Relaxed surfaces of Al8SiO14 (Pmc21)

Miller indices refer to the conventional cell with roughly a = 3.0 Å, b = 7.8 Å, c = 23.3 Å. A slab's termination, or an adsorbate's site, needn't be the most stable one. Unless it was free, the lattice is the bulk crystal's, which may come from another functional.

A (011) slab (32 Al, 56 O and 4 Si atoms), relaxed in r2SCAN with the first 54 atoms held:
92
Lattice="2.9376 0 0 0 24.2415 0 0 0 30.9265" pbc="T T F"
O 0 1.624 11.321
O 1.469 10.372 11.467
O 1.469 20.645 11.654
O 0 4.182 11.782
Al 0 7.483 11.828
O 1.469 6.518 11.866
O 0 22.832 12.161
O 0 14.085 12.339
Si 0 2.76 12.509
O 1.469 16.491 12.6
O 0 8.74 13.022
Al 1.469 21.964 13.031
Al 0 15.833 13.24
O 1.469 2.604 13.342
Al 1.469 9.94 13.32
O 0 11.156 13.493
Al 0 12.825 13.709
O 0 21.185 13.991
O 1.469 23.424 14.251
O 1.469 13.34 14.473
O 0 15.553 14.953
Al 0 23.757 15.094
O 1.469 9.714 15.213
O 0 1.261 15.294
Al 1.469 2.398 15.532
O 0 3.663 15.642
Al 0 20.899 15.701
Al 1.469 14.609 15.801
Al 0 9.62 16.142
O 1.469 20.106 16.251
O 0 22.591 16.466
O 0 13.843 16.675
Al 0 4.917 16.841
O 1.469 5.828 16.957
O 0 8.133 17.096
O 1.469 2.183 17.356
O 1.469 16.091 17.426
O 0 10.813 17.49
O 0 18.29 17.723
Al 0 12.57 17.885
Al 1.469 7.469 18.006
Si 0 16.716 17.997
Al 1.469 19.61 18.065
Al 0 2.232 18.276
Al 0 22.449 18.26
O 0 20.688 18.393
O 0 4.062 18.612
O 1.469 12.811 18.758
O 1.469 23.083 18.946
O 0 6.621 19.074
Al 0 9.921 19.119
O 1.469 8.956 19.157
O 0 1.028 19.452
O 0 16.523 19.63
O 1.469 20.652 6.947
Al 0 21.259 7.562
O 0 23.031 7.821
O 1.469 7.377 7.958
Al 1.469 24.127 8.296
O 0 1.137 8.403
Al 0 7.154 8.746
O 1.469 17.653 8.783
Al 0 18.554 8.857
O 0 20.268 9.186
Al 0 2.476 9.538
O 1.469 3.36 9.63
O 0 5.671 9.787
O 1.469 23.876 10.078
O 0 8.313 10.229
O 1.469 13.679 10.169
O 0 15.852 10.427
Al 0 9.96 10.649
Al 1.469 5.053 10.688
Si 0 14.232 10.705
Al 1.469 17.05 10.752
O 0 18.285 10.825
Al 0 20.146 10.96
Al 0 24.054 11.007
Si 0 5.187 19.823
O 1.469 19.047 19.788
O 0 11.201 20.336
Al 1.469 0.014 20.36
Al 1.469 12.45 20.514
O 1.469 5.019 20.585
Al 0 18.561 20.782
O 0 13.543 20.903
Al 0 15.325 21.052
O 0 23.881 21.299
O 1.469 15.639 21.91
O 1.469 18.243 21.948
Al 1.469 17.008 23.239
O 0 16.858 24.037

A (110) slab (64 Al, 112 O and 8 Si atoms), relaxed in r2SCAN with the first 82 atoms held:
184
Lattice="8.2301 0 0 0 22.9902 0 0 0 27.3618" pbc="T T F"
Si 2.401 12.116 11.284
O 2.609 2.926 11.363
O 2.785 6.059 11.43
O 2.624 10.537 11.369
O 2.812 18.103 11.44
Al 7.262 5.564 11.568
Al 7.375 20.888 11.612
Al 7.536 13.418 11.673
O 3.628 0.759 11.752
O 3.791 12.817 11.814
O 3.928 8.475 11.867
O 3.945 15.96 11.873
Al 4.332 6.763 12.021
O 0.545 4.566 12.147
Al 4.631 14.446 12.135
O 0.753 1.033 12.226
O 0.605 19.843 12.17
Al 5.106 11.444 12.317
Al 5.063 22.94 12.301
O 1.334 8.348 12.448
O 1.186 12.528 12.391
Al 5.539 2.951 12.482
O 1.394 16.061 12.471
Al 5.837 18.258 12.596
O 6.224 4.465 12.744
O 6.378 1.322 12.803
O 6.241 19.97 12.751
Al 2.633 1.923 12.944
O 6.541 12.254 12.865
Al 2.794 9.393 13.006
Al 2.907 17.059 13.049
O 7.357 6.608 13.177
O 7.384 17.554 13.187
O 7.545 22.032 13.249
Si 7.768 0.621 13.334
O 7.56 14.421 13.255
O 4.185 2.705 13.537
O 4.21 10.618 13.547
Al 0.025 16.013 13.52
Al 0.334 18.916 13.638
O 4.603 6.379 13.697
Al 0.557 7.421 13.724
O 4.518 17.874 13.665
Al 0.866 4.518 13.842
O 4.936 14.201 13.824
O 4.911 22.113 13.815
Si 1.353 12.116 14.028
O 1.56 2.926 14.107
O 1.575 10.537 14.113
O 1.737 6.059 14.174
O 1.763 18.103 14.185
Al 6.213 5.564 14.313
Al 6.488 13.418 14.417
Al 6.327 20.888 14.356
O 2.58 0.759 14.497
O 2.879 8.475 14.611
O 2.742 12.817 14.559
O 2.897 15.96 14.618
Al 3.284 6.763 14.766
O 7.727 4.566 14.891
Al 3.582 14.446 14.879
O 7.787 19.843 14.914
O 7.935 1.033 14.97
Al 4.015 22.94 15.045
Al 4.058 11.444 15.061
O 0.137 12.528 15.135
Al 4.49 2.951 15.226
O 0.286 8.348 15.192
O 0.345 16.061 15.215
Al 4.788 18.258 15.34
O 5.33 1.322 15.547
O 5.176 4.465 15.488
O 5.193 19.97 15.495
O 5.492 12.254 15.609
Al 1.584 1.923 15.688
Al 1.746 9.393 15.75
Al 1.859 17.059 15.793
O 6.309 6.608 15.921
O 6.336 17.554 15.932
O 6.512 14.421 15.999
O 6.497 22.032 15.993
Si 6.719 0.621 16.078
O 3.717 8.558 6.977
Al 4.912 9.491 7.747
O 1.687 6.168 7.768
O 6.321 10.525 7.913
Al 2.882 7.441 8.022
O 7.021 6.638 8.207
O 7.333 14.032 8.27
O 3.717 10.861 8.449
Al 2.891 4.801 8.463
O 4.064 6.171 8.572
O 4.57 13.585 8.636
O 3.723 3.318 8.751
Si 3.658 12.365 8.827
O 5.67 1.207 8.889
Al 0.09 5.677 8.891
Al 5.973 14.704 9.143
O 5.815 16.445 9.136
Al 5.632 6.757 9.187
Al 0.24 13.283 9.242
O 5.129 8.594 9.288
O 1.439 4.501 9.433
Al 6.369 2.807 9.56
O 2.455 8.334 9.617
Al 6.551 10.837 9.554
O 2.742 16.056 9.616
O 2.138 0.972 9.693
O 7.081 4.419 9.7
O 2.215 12.602 9.653
Al 6.672 0.165 9.825
Al 6.844 17.772 9.88
O 7.758 1.653 10.081
Al 3.566 2.084 10.068
O 7.631 19.411 10.115
O 7.74 11.97 10.173
Al 3.845 9.317 10.324
O 0.249 17.154 10.296
Al 3.964 17.016 10.447
O 0.039 22.269 10.361
Si 0.828 0.754 10.526
O 0.199 6.6 10.51
O 0.521 14.306 10.612
O 5.238 10.734 10.717
Al 1.392 15.869 10.7
O 5.177 2.718 10.838
Al 1.656 7.417 10.945
O 5.988 14.186 10.925
O 5.437 17.996 10.936
Al 1.017 18.708 10.884
O 5.687 6.435 10.954
O 5.938 22.078 11.044
Al 1.9 4.47 11.085
O 3.182 10.583 16.317
Al 7.221 15.965 16.277
O 3.133 2.69 16.437
O 3.683 6.5 16.426
O 3.433 17.93 16.408
Al 7.465 18.912 16.416
Al 8.104 7.213 16.478
O 3.944 14.213 16.524
O 3.883 22.23 16.645
O 0.369 2.811 16.749
Al 7.729 4.373 16.662
Si 0.062 12.249 16.836
Al 5.157 5.52 16.915
O 0.691 18.095 16.852
O 0.851 10.774 17
Al 5.276 20.812 17.038
O 0.642 5.659 17.066
O 1.381 0.474 17.189
O 1.49 7.916 17.246
O 1.363 13.148 17.281
Al 5.554 13.579 17.293
Al 2.277 6.277 17.481
Al 2.448 11.66 17.537
O 6.905 1.107 17.708
O 6.378 4.561 17.746
O 6.983 12.467 17.669
O 2.04 15.915 17.661
O 6.666 19.829 17.744
Al 2.752 14.302 17.802
Al 2.569 22.332 17.808
O 7.682 15.996 17.929
Al 0.65 1.788 18.119
O 3.992 20.089 18.073
Al 3.147 3.209 18.219
O 3.305 4.95 18.226
Al 3.489 18.252 18.175
Si 5.463 0.87 18.535
O 3.451 12.702 18.473
Al 0.8 17.172 18.471
O 5.398 14.813 18.611
O 4.55 2.09 18.726
O 5.057 17.666 18.79
Al 6.23 16.296 18.898
O 5.404 22.356 18.913
O 1.788 2.537 19.092
O 2.099 18.133 19.155
Al 6.239 18.936 19.34
O 2.8 22.02 19.448
O 7.433 17.663 19.594
Al 4.209 20.987 19.615
O 5.403 20.053 20.385

A (001) slab (32 Al, 56 O and 4 Si atoms), relaxed in r2SCAN with the first 56 atoms held:
92
Lattice="5.8751 0 0 0 7.688 0 0 0 36.9102" pbc="T T F"
Al 0 3.394 12.436
Al 2.938 3.394 12.436
O 0 6.468 12.384
O 2.938 6.468 12.384
O 1.469 4.298 12.485
O 4.406 4.298 12.485
Al 1.469 5.918 13.482
Al 4.406 5.918 13.482
O 0 2.462 13.977
O 2.938 2.462 13.977
O 1.469 7.642 14.297
O 4.406 7.642 14.297
O 0 5.255 14.526
O 2.938 5.255 14.526
Al 0 0.805 14.681
Al 2.938 0.805 14.681
Al 0 3.724 15.339
Al 2.938 3.724 15.339
O 1.469 3.454 16.266
O 4.406 3.454 16.266
O 0 1.238 16.393
O 2.938 1.238 16.393
Al 1.469 1.891 17.312
Al 4.406 1.891 17.312
O 1.469 0.375 18.536
O 4.406 0.375 18.536
O 0 2.634 18.455
O 2.938 2.634 18.455
Al 0 7.665 19.363
Al 2.938 7.665 19.363
Si 0 2.873 20.034
Si 2.938 2.873 20.034
O 0 6.129 20.172
O 2.938 6.129 20.172
O 1.469 3.613 20.447
O 4.406 3.613 20.447
O 0 1.385 20.735
O 2.938 1.385 20.735
Al 1.469 5.625 21.336
Al 4.406 5.625 21.336
O 1.469 7.286 22.119
O 4.406 7.286 22.119
O 0 5.038 22.34
O 2.938 5.038 22.34
Al 0 0.486 22.365
Al 2.938 0.486 22.365
O 0 1.22 23.879
O 2.938 1.22 23.879
Al 0 4.294 23.931
Al 2.938 4.294 23.931
O 1.469 3.39 23.98
O 4.406 3.39 23.98
Al 1.469 1.77 24.977
Al 4.406 1.77 24.977
O 0 5.226 25.472
O 2.938 5.226 25.472
O 1.468 0.344 6.395
O 4.407 0.344 6.395
Al 2.938 0.773 7.024
Al 0 7.638 7.165
O 0 5.857 7.485
O 0 1.193 8.577
O 2.938 1.557 8.6
O 1.413 3.769 8.722
O 4.463 3.769 8.722
Si 0 4.812 8.672
Si 2.938 4.164 9.383
Al 1.351 1.855 9.606
Al 4.524 1.855 9.606
O 2.938 5.705 9.642
O 0 5.576 10.041
O 1.51 0.321 10.562
O 4.365 0.321 10.562
O 2.938 2.973 10.612
O 0 2.521 10.817
Al 2.938 7.022 10.779
Al 0 7.11 10.817
O 1.427 0.046 25.79
O 4.448 0.046 25.79
O 0 2.424 26.042
O 2.938 2.406 26.035
Al 2.938 6.924 26.021
Al 0 6.867 26.258
Al 2.938 3.944 26.8
Al 0 3.954 26.822
O 1.476 4.264 27.742
O 4.399 4.264 27.742
O 2.938 6.615 27.731
O 0 6.446 28.139
Al 1.662 5.804 28.726
Al 4.213 5.804 28.726
O 2.938 5.54 29.899

A (012) slab (32 Al, 56 O and 4 Si atoms), relaxed in r2SCAN with the first 39 atoms held:
92
Lattice="2.9376 0 0 0 27.658 0 0 0 27.4405" pbc="T T F"
Al 0 0.309 11.29
O 1.469 6.076 11.43
O 1.469 13.084 11.381
Al 0 19.654 11.497
O 0 2.143 11.582
O 0 17.987 11.729
O 0 10.809 11.917
O 0 15.532 11.911
Al 1.469 16.768 11.882
O 0 22.613 11.978
O 1.469 27.347 12.03
O 0 8.219 12.146
O 1.469 20.352 12.098
Al 0 6.365 12.305
Si 0 9.629 12.993
Al 1.469 21.926 13.044
Al 0 2.479 13.35
O 1.469 3.271 13.844
O 0 5.515 13.756
O 1.469 9.698 13.838
O 1.469 17.049 13.768
O 0 0.815 13.942
O 0 25.983 13.928
Al 1.469 27.347 13.911
O 0 21.418 14.09
O 1.469 23.784 14.222
Si 0 24.538 14.608
Al 0 17.203 14.689
Al 1.469 4.907 14.824
O 1.469 6.637 15.616
Al 0 20.508 15.592
O 0 18.709 15.674
O 0 11.325 15.777
O 1.469 27.172 15.851
O 0 4.408 15.956
Al 1.469 10.076 16.004
O 0 16.021 16.001
O 0 8.916 16.074
O 0 24.782 16.234
O 0 24.15 7.121
O 0 27.594 7.261
O 1.469 12.946 7.417
O 0 21.788 7.49
Al 1.469 23.169 7.601
Al 0 25.883 7.766
O 1.469 19.618 7.887
Al 0 12.872 8.23
Si 0 20.333 8.222
Al 1.469 0.396 8.419
O 1.469 25.847 8.623
O 1.469 2.256 8.908
O 0 6.95 9.388
O 0 14.385 9.389
O 1.469 22.978 9.441
Al 0 16.055 9.489
O 0 0.302 9.604
O 0 4.525 9.623
O 0 11.731 9.619
Al 1.469 5.693 9.688
Al 0 2.721 9.794
O 1.469 16.865 9.77
O 0 20.598 9.858
O 1.469 9.421 10.066
Al 0 8.489 10.213
Al 0 22.48 10.272
Al 1.469 11.266 10.633
Al 0 13.9 11.138
O 1.469 21.044 16.293
Al 0 7.136 16.388
O 1.469 13.794 16.396
Al 0 12.88 16.556
Al 0 26.632 16.614
Al 1.469 15.632 17.077
Al 0 18.361 17.531
Al 0 4.61 17.752
O 1.469 17.434 17.781
O 1.469 10.275 17.932
O 0 6.419 17.97
Al 1.469 21.283 18.074
O 0 19.969 18.249
O 0 22.409 18.161
O 0 15.12 18.282
Al 0 24.253 18.259
O 0 26.273 18.28
O 1.469 3.977 18.381
O 0 12.528 18.415
Al 0 10.724 18.756
O 1.469 24.399 19.169
Si 0 13.904 19.348
Al 1.469 26.132 19.878
O 1.469 13.913 20.123
O 0 26.397 20.738
